Relaxed structures from a DFT study of interstitial H near the interface of amorphous HfO2 on monolayer MoS2

They can include metastable forms and reference structures, such as a clean host or a free molecule. Learned potentials proposed many of the starting structures, and made any amorphous part.

A periodic cell (H9Hf46Mo16O96S32, charge +1), relaxed in r2SCAN+rVV10:
199
Lattice="12.6898 0 0 0 10.9897 0 0 0 19.6023" pbc="T T T"
S 1.279 1.415 1.547
S 4.434 1.42 1.539
S 7.613 1.419 1.514
S 9.225 4.145 1.528
S 6.024 4.155 1.519
S 12.394 4.152 1.536
S 1.287 6.914 1.525
S 4.425 6.926 1.545
S 7.613 6.909 1.494
S 10.807 6.899 1.492
S 2.868 9.673 1.533
S 6.019 9.676 1.541
S 9.217 9.691 1.515
S 12.405 9.673 1.508
S 10.811 1.428 1.556
S 2.855 4.158 1.56
Mo 10.812 8.737 3.041
Mo 2.859 0.504 3.108
Mo 6.031 0.508 3.092
Mo 9.199 0.513 3.081
Mo 12.387 0.491 3.1
Mo 1.277 3.243 3.116
Mo 4.452 3.248 3.099
Mo 7.62 3.251 3.071
Mo 10.805 3.259 3.109
Mo 2.863 5.997 3.1
Mo 6.035 5.999 3.066
Mo 9.204 5.998 3.05
Mo 12.389 5.997 3.074
Mo 1.284 8.743 3.082
Mo 7.613 8.74 3.052
Mo 4.448 8.751 3.098
S 7.613 1.428 4.644
S 6.047 4.179 4.632
S 9.197 4.186 4.635
S 1.28 6.913 4.647
S 4.466 6.912 4.642
S 7.624 6.918 4.609
S 10.778 6.912 4.596
S 9.208 9.627 4.569
S 12.379 9.632 4.627
S 6.05 9.657 4.647
S 1.261 1.401 4.656
S 4.452 1.418 4.66
S 10.775 1.408 4.66
S 2.88 4.167 4.668
S 12.384 4.19 4.657
S 2.861 9.653 4.657
H 9.026 10.082 6.662
H 11.213 7.363 6.986
O 2.444 1.937 7.218
H 9.013 3.436 7.151
O 12.103 7.467 7.348
O 9.303 10.705 7.344
O 12.076 2.606 7.362
H 6.328 5.419 7.404
O 12.083 10.839 7.549
Hf 10.684 1.27 7.551
O 1.616 4.783 7.59
O 6.72 6.295 7.553
O 3.665 6.627 7.615
O 5.339 3.86 7.792
O 4.35 9.768 7.786
O 8.952 2.809 7.894
O 1.932 9.781 8.006
O 5.212 1.066 8.217
Hf 3.204 0.488 8.285
Hf 1.091 2.931 8.289
Hf 3.639 4.758 8.275
O 11.005 4.974 8.356
Hf 12.672 9.19 8.417
O 7.614 8.955 8.466
Hf 6.625 2.586 8.648
Hf 0.086 5.807 8.574
Hf 3.272 8.22 8.632
H 0.261 0.626 8.674
Hf 6.027 10.174 8.818
O 1.308 7.487 9.04
O 7.527 0.649 9.213
O 0.825 1.144 9.327
Hf 7.223 7.021 9.266
O 10.415 0.775 9.441
O 9.133 6.43 9.443
O 10.746 8.847 9.414
Hf 9.134 10.054 9.409
O 2.948 3.177 9.541
O 7.486 4.404 9.554
Hf 9.615 4.402 9.646
O 5.321 8.087 9.569
O 0.585 4.254 9.891
O 3.727 5.532 10.156
O 3.104 0.213 10.29
O 0.467 9.689 10.344
O 12.2 6.546 10.44
O 5.959 2.522 10.498
O 11.128 3.196 10.611
O 5.775 10.588 10.735
O 3.067 8.286 10.751
O 8.464 8.541 10.852
O 8.559 2.646 11.002
Hf 10.229 7.352 10.965
O 6.506 6.218 11.098
Hf 0.893 7.916 11.192
Hf 1.155 0.484 11.268
Hf 10.314 1.571 11.342
Hf 4.63 6.968 11.311
O 8.888 10.928 11.32
Hf 7.115 1.053 11.419
Hf 2.943 3.979 11.439
O 10.272 5.343 11.403
Hf 6.843 4.149 11.558
Hf 12.213 4.67 11.655
Hf 4.051 10.195 11.82
O 1.532 5.432 11.949
O 1.788 2.285 12.074
O 11.668 8.261 12.14
O 12.047 0.729 12.218
O 4.882 4.237 12.268
O 5.232 8.614 12.474
O 2.085 10.223 12.492
Hf 8.281 9.294 12.77
O 4.537 0.614 13.031
O 6.866 2.42 13.025
O 8.2 4.668 13.025
O 9.302 7.389 12.992
O 1.529 7.877 13.042
O 3.775 6.55 13.142
O 7.126 10.864 13.161
O 9.816 1.685 13.315
O 12.325 3.56 13.367
O 9.973 9.822 13.534
O 12.213 6.132 13.633
O 2.792 4.013 13.665
Hf 1.808 6.062 13.996
Hf 11.08 7.928 14.082
Hf 11.189 0.346 14.169
Hf 1.337 2.588 14.155
O 6.033 5.955 14.187
Hf 8.544 3.012 14.292
Hf 5.054 7.763 14.337
Hf 5.904 0.878 14.444
Hf 4.655 4.466 14.449
Hf 8.07 6.279 14.39
O 7.206 8.312 14.385
Hf 1.621 9.437 14.405
O 12.27 9.576 14.57
O 1.713 0.53 14.662
O 3.575 9.096 14.846
O 4.797 2.494 15.126
O 10.01 6.157 15.128
Hf 11.58 4.77 15.172
O 0.952 4.552 15.32
O 12.456 1.757 15.359
O 1.393 7.521 15.383
O 7.529 1.775 15.531
O 10.196 3.265 15.468
O 7.817 4.523 15.506
O 3.442 5.805 15.476
O 5.731 10.289 15.656
O 10.187 0.533 15.83
O 9.934 8.707 15.885
O 2.275 2.586 16.108
O 12 6.572 16.371
O 5.266 7.791 16.36
O 7.87 6.923 16.467
O 5.301 4.497 16.594
Hf 7.108 8.888 16.593
O 1.652 9.668 16.646
Hf 1.289 0.713 16.722
Hf 3.917 9.506 16.855
Hf 11.234 2.09 17.052
Hf 4.248 2.453 17.096
Hf 10.182 7.103 17.109
O 11.846 4.097 17.16
O 8.095 10.524 17.171
O 3.354 0.522 17.293
Hf 1.239 3.981 17.296
Hf 7.212 5.067 17.328
Hf 0.835 7.726 17.251
O 12.084 0.116 17.414
Hf 3.817 5.983 17.448
Hf 10.27 10.178 17.374
Hf 7.758 1.548 17.506
O 1.631 5.922 17.849
O 3.082 7.909 17.8
O 5.813 1.561 17.914
O 11.616 8.449 17.943
O 0.552 2.212 18.014
O 3.262 3.994 18.049
O 7.838 3.432 18.138
O 5.676 9.426 18.138
O 9.758 1.272 18.206
O 9.179 5.652 18.226
O 8.956 8.496 18.25
O 5.683 6.091 18.511
H 5.871 10.288 18.538
H 9.552 4.867 18.643
H 5.846 6.895 19.019
H 8.82 8.313 19.186

A periodic cell (H9Hf46Mo16O96S32, charge +1), relaxed in r2SCAN+rVV10:
199
Lattice="12.6898 0 0 0 10.9897 0 0 0 19.6023" pbc="T T T"
S 1.345 1.4 1.525
S 4.495 1.407 1.532
S 7.664 1.403 1.497
S 10.869 1.41 1.527
S 6.08 4.144 1.513
S 9.28 4.131 1.507
S 12.458 4.136 1.512
S 1.353 6.892 1.509
S 4.486 6.912 1.546
S 7.668 6.894 1.486
S 10.867 6.879 1.47
S 2.938 9.657 1.518
S 6.082 9.659 1.535
S 9.276 9.672 1.495
S 12.47 9.654 1.478
S 2.92 4.144 1.552
Mo 9.265 5.982 3.034
Mo 7.679 8.725 3.044
Mo 10.877 8.721 3.015
Mo 2.918 0.487 3.093
Mo 6.091 0.492 3.083
Mo 9.257 0.496 3.055
Mo 12.448 0.472 3.071
Mo 1.336 3.226 3.098
Mo 4.511 3.233 3.094
Mo 7.68 3.236 3.055
Mo 10.864 3.243 3.08
Mo 2.923 5.98 3.096
Mo 6.095 5.984 3.064
Mo 12.449 5.979 3.054
Mo 1.347 8.724 3.058
Mo 4.511 8.736 3.093
S 1.314 1.383 4.635
S 7.679 1.413 4.626
S 10.833 1.393 4.623
S 6.112 4.159 4.626
S 9.262 4.167 4.615
S 12.44 4.171 4.635
S 1.333 6.899 4.631
S 4.524 6.897 4.641
S 7.692 6.903 4.601
S 10.842 6.898 4.576
S 2.915 9.637 4.643
S 6.116 9.642 4.641
S 9.284 9.615 4.555
S 12.446 9.614 4.592
S 4.508 1.4 4.652
S 2.933 4.148 4.662
H 9.023 10.047 6.686
H 11.268 7.447 6.936
H 8.967 3.431 7.141
O 2.331 1.858 7.3
O 12.02 2.592 7.347
O 9.151 10.743 7.343
O 11.921 10.716 7.314
H 6.274 5.417 7.367
O 12.136 7.521 7.353
Hf 10.665 1.213 7.457
O 6.7 6.277 7.52
O 1.569 4.739 7.606
O 3.62 6.593 7.618
O 5.294 3.839 7.804
O 4.372 9.725 7.758
O 8.898 2.808 7.887
O 1.94 9.806 7.99
O 5.247 1.044 8.156
Hf 3.258 0.459 8.257
Hf 1 2.895 8.344
Hf 3.586 4.727 8.296
O 11 4.993 8.344
Hf 12.678 9.282 8.389
O 7.629 8.912 8.478
Hf 6.626 2.592 8.629
Hf 0.077 5.834 8.572
Hf 3.262 8.204 8.616
Hf 6.053 10.141 8.777
O 1.296 7.518 9.047
O 7.521 0.644 9.231
Hf 7.203 6.965 9.25
O 10.489 0.771 9.409
O 9.129 6.446 9.429
O 10.746 8.866 9.413
Hf 9.134 10.052 9.407
H 12.204 1.04 9.471
O 7.468 4.439 9.546
O 5.316 8.058 9.548
O 0.461 1.292 9.559
O 2.891 3.172 9.571
Hf 9.609 4.415 9.628
O 0.542 4.285 9.899
O 3.015 0.255 10.248
O 3.713 5.524 10.169
O 0.459 9.735 10.343
O 12.192 6.568 10.449
O 5.942 2.527 10.474
O 11.091 3.211 10.62
O 3.067 8.308 10.731
O 5.729 10.588 10.676
O 8.465 8.558 10.86
O 8.53 2.647 10.983
Hf 10.221 7.367 10.957
O 6.489 6.216 11.111
Hf 0.869 7.961 11.177
Hf 1.14 0.505 11.335
Hf 4.617 6.976 11.303
O 8.887 10.945 11.306
Hf 7.083 1.044 11.392
Hf 10.277 1.585 11.352
O 10.251 5.36 11.39
Hf 2.938 3.977 11.467
Hf 6.83 4.145 11.556
Hf 12.191 4.689 11.661
Hf 4.03 10.201 11.777
O 1.518 5.407 11.967
O 1.798 2.286 12.126
O 11.65 8.285 12.142
O 12.015 0.735 12.241
O 4.877 4.221 12.285
O 5.197 8.633 12.468
O 2.095 10.199 12.501
Hf 8.273 9.296 12.772
O 4.532 0.622 12.983
O 6.857 2.412 13.01
O 8.183 4.667 13.022
O 9.292 7.393 12.994
O 1.504 7.873 13.033
O 3.76 6.555 13.132
O 7.098 10.855 13.128
O 9.798 1.698 13.316
O 12.304 3.566 13.375
O 9.955 9.835 13.542
O 12.187 6.136 13.63
O 2.784 4.025 13.691
Hf 1.794 6.066 13.994
Hf 11.066 7.931 14.082
Hf 11.172 0.351 14.181
Hf 1.317 2.604 14.176
O 6.014 5.967 14.187
Hf 8.52 3.015 14.294
Hf 5.033 7.773 14.332
Hf 5.882 0.88 14.42
Hf 8.051 6.284 14.383
O 7.188 8.316 14.375
Hf 1.604 9.431 14.407
Hf 4.646 4.471 14.458
O 12.252 9.582 14.575
O 1.683 0.531 14.661
O 3.553 9.095 14.859
O 4.774 2.487 15.121
O 9.988 6.155 15.13
Hf 11.559 4.773 15.173
O 0.933 4.56 15.33
O 12.434 1.764 15.37
O 1.369 7.524 15.382
O 7.501 1.772 15.52
O 10.171 3.27 15.474
O 7.786 4.526 15.498
O 3.433 5.828 15.474
O 5.715 10.294 15.638
O 10.159 0.544 15.836
O 9.911 8.712 15.884
O 2.25 2.585 16.119
O 11.978 6.579 16.366
O 5.253 7.801 16.358
O 7.85 6.925 16.459
O 5.279 4.493 16.592
Hf 7.089 8.892 16.585
Hf 1.263 0.712 16.727
O 1.629 9.668 16.652
Hf 3.898 9.507 16.86
Hf 11.209 2.095 17.061
Hf 4.228 2.451 17.094
Hf 10.158 7.106 17.105
O 11.822 4.103 17.164
O 8.073 10.529 17.169
O 3.333 0.523 17.294
Hf 1.214 3.983 17.305
Hf 7.194 5.07 17.324
Hf 0.81 7.73 17.25
O 12.059 0.117 17.417
Hf 3.795 5.985 17.447
Hf 10.244 10.182 17.378
Hf 7.737 1.55 17.498
O 1.608 5.926 17.848
O 3.065 7.909 17.803
O 5.794 1.564 17.915
O 11.589 8.451 17.943
O 0.526 2.213 18.022
O 3.241 3.997 18.046
O 7.824 3.434 18.127
O 5.659 9.44 18.132
O 9.734 1.273 18.212
O 9.155 5.657 18.223
O 8.924 8.496 18.243
O 5.666 6.092 18.502
H 5.854 10.303 18.528
H 9.529 4.873 18.643
H 5.829 6.895 19.012
H 8.781 8.306 19.176

A periodic cell (H9Hf46Mo16O96S32, charge -1), relaxed in r2SCAN+rVV10:
199
Lattice="12.6898 0 0 0 10.9897 0 0 0 19.6023" pbc="T T T"
S 7.759 1.44 1.523
S 10.973 1.444 1.544
S 9.375 4.165 1.529
S 12.566 4.17 1.548
S 1.456 6.921 1.546
S 7.759 6.927 1.517
S 10.969 6.91 1.496
S 9.378 9.703 1.516
S 12.575 9.691 1.505
S 1.449 1.442 1.569
S 4.591 1.449 1.572
S 3.02 4.183 1.598
S 6.171 4.184 1.552
S 4.585 6.946 1.588
S 3.042 9.696 1.551
S 6.183 9.695 1.562
Mo 10.98 8.754 3.039
Mo 3.02 0.524 3.133
Mo 6.191 0.529 3.114
Mo 9.36 0.531 3.074
Mo 12.548 0.509 3.104
Mo 1.437 3.264 3.146
Mo 4.609 3.272 3.141
Mo 7.777 3.272 3.082
Mo 10.962 3.276 3.102
Mo 3.023 6.018 3.141
Mo 6.194 6.021 3.106
Mo 9.364 6.016 3.057
Mo 12.547 6.011 3.089
Mo 1.449 8.759 3.086
Mo 4.614 8.773 3.126
Mo 7.782 8.762 3.072
S 7.784 1.448 4.649
S 10.929 1.433 4.644
S 9.363 4.201 4.639
S 7.798 6.941 4.635
S 10.937 6.932 4.601
S 12.549 9.647 4.617
S 9.394 9.654 4.58
S 1.415 1.418 4.691
S 4.611 1.435 4.694
S 3.028 4.189 4.712
S 6.216 4.195 4.667
S 12.528 4.199 4.675
S 1.426 6.938 4.671
S 4.624 6.938 4.687
S 3.018 9.669 4.671
S 6.22 9.679 4.671
H 9.024 10.06 6.718
H 8.897 3.415 7.148
H 11.138 7.572 7.092
O 11.733 10.647 7.171
O 2.61 2.257 7.417
H 6.165 5.405 7.407
O 12.063 7.601 7.363
O 9.013 10.784 7.352
Hf 10.607 1.204 7.542
O 11.981 2.549 7.462
O 6.664 6.239 7.485
O 3.552 6.419 7.644
O 1.435 4.665 7.652
O 1.913 9.608 7.699
O 5.255 3.801 7.8
O 4.299 9.706 7.77
O 8.833 2.793 7.893
Hf 3.053 0.448 8.181
O 5.16 1.03 8.202
Hf 3.441 4.489 8.275
O 10.892 5.033 8.281
Hf 0.001 9.397 8.325
Hf 0.008 5.834 8.526
Hf 3.212 8.1 8.537
O 7.517 8.911 8.498
Hf 0.904 2.767 8.591
Hf 6.54 2.543 8.653
Hf 5.935 10.154 8.833
O 1.083 0.727 8.891
O 1.244 7.507 9.03
Hf 7.121 6.942 9.233
O 7.448 0.637 9.265
O 10.414 0.716 9.434
O 9.054 6.478 9.414
O 10.649 8.864 9.4
Hf 9.04 10.039 9.417
O 7.41 4.439 9.549
O 5.24 7.995 9.521
Hf 9.542 4.451 9.597
O 2.761 3.134 9.756
O 0.397 4.365 9.884
O 3.131 0.16 10.203
O 3.712 5.415 10.18
O 0.375 9.73 10.303
H 0.263 2.178 10.372
O 12.14 6.6 10.443
O 5.881 2.517 10.513
O 10.954 3.269 10.612
O 3.006 8.266 10.68
O 5.727 10.525 10.762
Hf 10.18 7.399 10.924
O 8.397 8.554 10.88
Hf 1.108 0.593 10.983
O 8.463 2.625 11
O 6.434 6.197 11.122
Hf 0.83 7.988 11.127
Hf 4.541 6.938 11.247
Hf 10.29 1.571 11.314
O 8.848 10.935 11.33
Hf 7.051 1.029 11.416
O 10.182 5.406 11.373
Hf 2.962 3.945 11.57
Hf 6.816 4.127 11.558
Hf 12.123 4.711 11.652
Hf 3.938 10.183 11.803
O 1.474 5.323 11.995
O 11.608 8.294 12.144
O 12.003 0.71 12.185
O 1.896 2.19 12.2
O 4.9 4.16 12.377
O 1.971 10.247 12.411
O 5.103 8.584 12.471
Hf 8.239 9.294 12.777
O 4.494 0.59 13.023
O 6.835 2.389 13.048
O 8.161 4.656 13.041
O 9.249 7.397 13.016
O 1.503 7.847 12.981
O 3.727 6.471 13.108
O 7.079 10.847 13.177
O 9.783 1.694 13.296
O 12.278 3.545 13.358
O 9.928 9.829 13.546
O 12.146 6.127 13.617
O 2.765 4.005 13.76
Hf 1.761 6.049 13.975
Hf 11.167 0.349 14.112
Hf 1.307 2.545 14.132
Hf 11.037 7.932 14.06
O 5.995 5.946 14.223
Hf 8.501 2.991 14.284
Hf 4.965 7.718 14.307
Hf 1.573 9.45 14.315
Hf 5.846 0.873 14.427
Hf 8.025 6.277 14.388
O 7.131 8.309 14.382
Hf 4.631 4.45 14.481
O 12.235 9.578 14.565
O 1.703 0.506 14.683
O 3.51 9.081 14.831
O 9.959 6.135 15.136
O 4.757 2.477 15.16
Hf 11.54 4.755 15.151
O 0.903 4.564 15.327
O 1.324 7.531 15.338
O 12.424 1.72 15.35
O 7.486 1.768 15.543
O 10.158 3.247 15.464
O 7.775 4.51 15.517
O 3.427 5.861 15.473
O 5.663 10.312 15.679
O 10.161 0.516 15.808
O 9.882 8.695 15.876
O 2.228 2.568 16.122
O 5.21 7.804 16.345
O 11.955 6.553 16.365
O 7.818 6.925 16.472
O 5.254 4.489 16.624
Hf 7.036 8.887 16.562
O 1.615 9.653 16.648
Hf 1.241 0.689 16.718
Hf 3.856 9.497 16.834
Hf 11.19 2.07 17.029
Hf 4.191 2.43 17.114
Hf 10.141 7.094 17.094
O 11.794 4.08 17.153
Hf 0.793 7.723 17.21
O 8.039 10.511 17.175
O 3.304 0.51 17.321
Hf 1.185 3.969 17.284
Hf 7.169 5.062 17.326
Hf 10.225 10.17 17.344
O 12.037 0.103 17.427
Hf 3.767 5.979 17.445
Hf 7.709 1.539 17.506
O 1.587 5.916 17.833
O 3.038 7.899 17.806
O 5.768 1.56 17.948
O 11.586 8.442 17.92
O 0.501 2.2 18.014
O 7.791 3.428 18.149
O 3.208 3.987 18.056
O 5.618 9.405 18.146
O 9.71 1.269 18.194
O 9.142 5.649 18.23
O 8.942 8.491 18.261
O 5.642 6.118 18.511
H 5.819 10.269 18.536
H 9.519 4.846 18.607
H 5.798 6.971 18.935
H 8.823 8.294 19.195

A periodic cell (H9Hf46Mo16O96S32, charge -1), relaxed in r2SCAN+rVV10:
199
Lattice="12.6898 0 0 0 10.9897 0 0 0 19.6023" pbc="T T T"
S 1.425 1.503 1.532
S 4.567 1.511 1.542
S 7.732 1.504 1.495
S 10.944 1.51 1.516
S 6.15 4.246 1.527
S 9.353 4.23 1.514
S 12.536 4.234 1.52
S 1.43 6.989 1.521
S 7.739 6.989 1.5
S 10.939 6.971 1.473
S 12.548 9.748 1.477
S 3.015 9.757 1.529
S 6.156 9.757 1.542
S 9.35 9.764 1.485
S 2.997 4.249 1.569
S 4.562 7.011 1.562
Mo 9.333 0.591 3.043
Mo 9.342 6.08 3.043
Mo 10.95 8.816 3.012
Mo 2.992 0.588 3.104
Mo 6.165 0.593 3.088
Mo 12.519 0.57 3.065
Mo 1.41 3.325 3.11
Mo 4.586 3.333 3.11
Mo 7.753 3.334 3.058
Mo 10.938 3.336 3.081
Mo 2.998 6.082 3.114
Mo 6.169 6.083 3.081
Mo 12.519 6.076 3.061
Mo 1.421 8.824 3.064
Mo 4.587 8.836 3.105
Mo 7.758 8.825 3.05
S 9.369 9.719 4.549
S 1.38 1.478 4.643
S 7.759 1.511 4.622
S 10.904 1.483 4.615
S 6.191 4.256 4.641
S 9.339 4.26 4.62
S 12.507 4.265 4.644
S 1.399 7.001 4.645
S 7.771 7.005 4.617
S 10.918 7.001 4.587
S 6.195 9.745 4.649
S 12.516 9.714 4.594
S 4.584 1.498 4.665
S 3.004 4.247 4.679
S 4.6 7 4.661
S 2.987 9.737 4.653
H 9.169 10.194 6.685
O 8.995 0.024 7.184
O 2.453 2.025 7.219
H 9.016 3.462 7.186
O 12.055 2.58 7.288
H 11.03 7.631 7.286
O 11.791 10.645 7.301
Hf 10.671 1.233 7.532
H 6.276 5.409 7.452
O 11.991 7.521 7.461
O 1.546 4.756 7.607
O 6.699 6.278 7.562
O 3.603 6.608 7.619
H 9.68 8.773 7.553
O 5.286 3.868 7.773
O 4.256 9.783 7.836
O 8.936 2.838 7.928
O 1.851 9.762 7.961
O 5.101 1.096 8.245
Hf 3.047 0.502 8.322
Hf 1 2.841 8.333
Hf 3.554 4.714 8.259
O 10.982 4.924 8.378
Hf 12.609 9.284 8.441
O 7.428 8.958 8.463
Hf 0.04 5.809 8.562
Hf 3.213 8.2 8.644
Hf 6.548 2.566 8.651
Hf 5.932 10.231 8.856
O 1.259 7.486 9.06
Hf 9.161 9.885 9.114
O 7.446 0.667 9.211
O 0.994 1.092 9.294
Hf 7.179 7.032 9.279
O 10.403 0.66 9.393
O 9.087 6.372 9.458
O 2.953 3.17 9.572
Hf 9.569 4.343 9.647
O 7.431 4.365 9.57
O 5.237 8.032 9.589
O 10.807 8.841 9.641
O 0.574 4.225 9.902
O 3.656 5.529 10.15
O 3.132 0.161 10.326
O 0.477 9.674 10.388
O 5.919 2.502 10.518
O 12.167 6.484 10.459
O 11.109 3.109 10.579
O 3.015 8.265 10.778
O 8.412 8.47 10.784
O 5.75 10.554 10.792
O 8.552 2.616 10.994
Hf 10.192 7.312 10.962
O 6.461 6.191 11.105
Hf 1.137 0.493 11.193
Hf 0.85 7.882 11.188
Hf 10.272 1.463 11.283
Hf 4.582 6.938 11.297
O 8.839 10.863 11.271
Hf 7.114 1.015 11.388
Hf 2.896 3.972 11.43
O 10.25 5.273 11.414
Hf 6.802 4.122 11.552
Hf 12.176 4.605 11.621
Hf 3.999 10.16 11.86
O 1.482 5.417 11.969
O 1.75 2.287 12.094
O 12.018 0.712 12.198
O 11.653 8.196 12.172
O 4.842 4.222 12.275
O 5.2 8.576 12.482
O 2.049 10.241 12.515
Hf 8.259 9.288 12.683
O 6.848 2.395 13.023
O 8.165 4.657 13.024
O 9.263 7.378 12.979
O 1.514 7.867 13.045
O 4.486 0.584 13.081
O 3.745 6.514 13.163
O 7.108 10.84 13.158
O 9.784 1.656 13.284
O 12.296 3.557 13.388
O 9.941 9.805 13.511
O 2.753 4.005 13.683
O 12.202 6.136 13.699
Hf 1.763 6.05 13.998
Hf 11.153 0.332 14.137
Hf 1.308 2.572 14.149
Hf 11.046 7.921 14.07
O 6.009 5.933 14.205
Hf 8.529 2.995 14.261
Hf 5.024 7.736 14.329
Hf 5.891 0.869 14.422
Hf 4.614 4.457 14.436
Hf 8.044 6.272 14.38
O 7.178 8.297 14.373
Hf 1.59 9.433 14.393
O 12.239 9.567 14.573
O 1.702 0.517 14.686
O 3.545 9.073 14.85
O 4.784 2.493 15.124
O 9.988 6.161 15.133
Hf 11.558 4.761 15.183
O 0.925 4.537 15.343
O 12.435 1.731 15.356
O 1.351 7.512 15.396
O 7.52 1.774 15.526
O 10.177 3.246 15.456
O 7.813 4.511 15.504
O 3.41 5.791 15.494
O 5.709 10.29 15.661
O 10.169 0.514 15.821
O 9.891 8.706 15.893
O 2.256 2.572 16.117
O 11.974 6.524 16.442
O 5.249 7.787 16.357
O 7.844 6.915 16.467
O 5.279 4.484 16.606
Hf 7.089 8.885 16.558
Hf 1.271 0.696 16.726
O 1.634 9.654 16.664
Hf 3.898 9.491 16.85
Hf 11.215 2.068 17.039
Hf 4.229 2.441 17.087
Hf 10.153 7.101 17.11
O 11.819 4.062 17.172
O 8.067 10.516 17.184
O 3.341 0.508 17.3
Hf 1.216 3.963 17.304
Hf 7.189 5.056 17.313
Hf 0.814 7.71 17.258
O 12.06 0.107 17.424
Hf 10.246 10.17 17.372
Hf 7.741 1.544 17.493
Hf 3.795 5.963 17.453
O 3.067 7.892 17.807
O 5.797 1.558 17.913
O 1.617 5.903 17.87
O 11.593 8.459 17.936
O 0.538 2.193 18.023
O 7.819 3.428 18.14
O 3.244 3.973 18.059
O 5.661 9.402 18.138
O 9.735 1.267 18.2
O 9.158 5.647 18.225
O 8.94 8.488 18.265
O 5.668 6.097 18.511
H 5.866 10.261 18.538
H 9.532 4.854 18.626
H 5.827 6.939 18.955
H 8.788 8.287 19.194
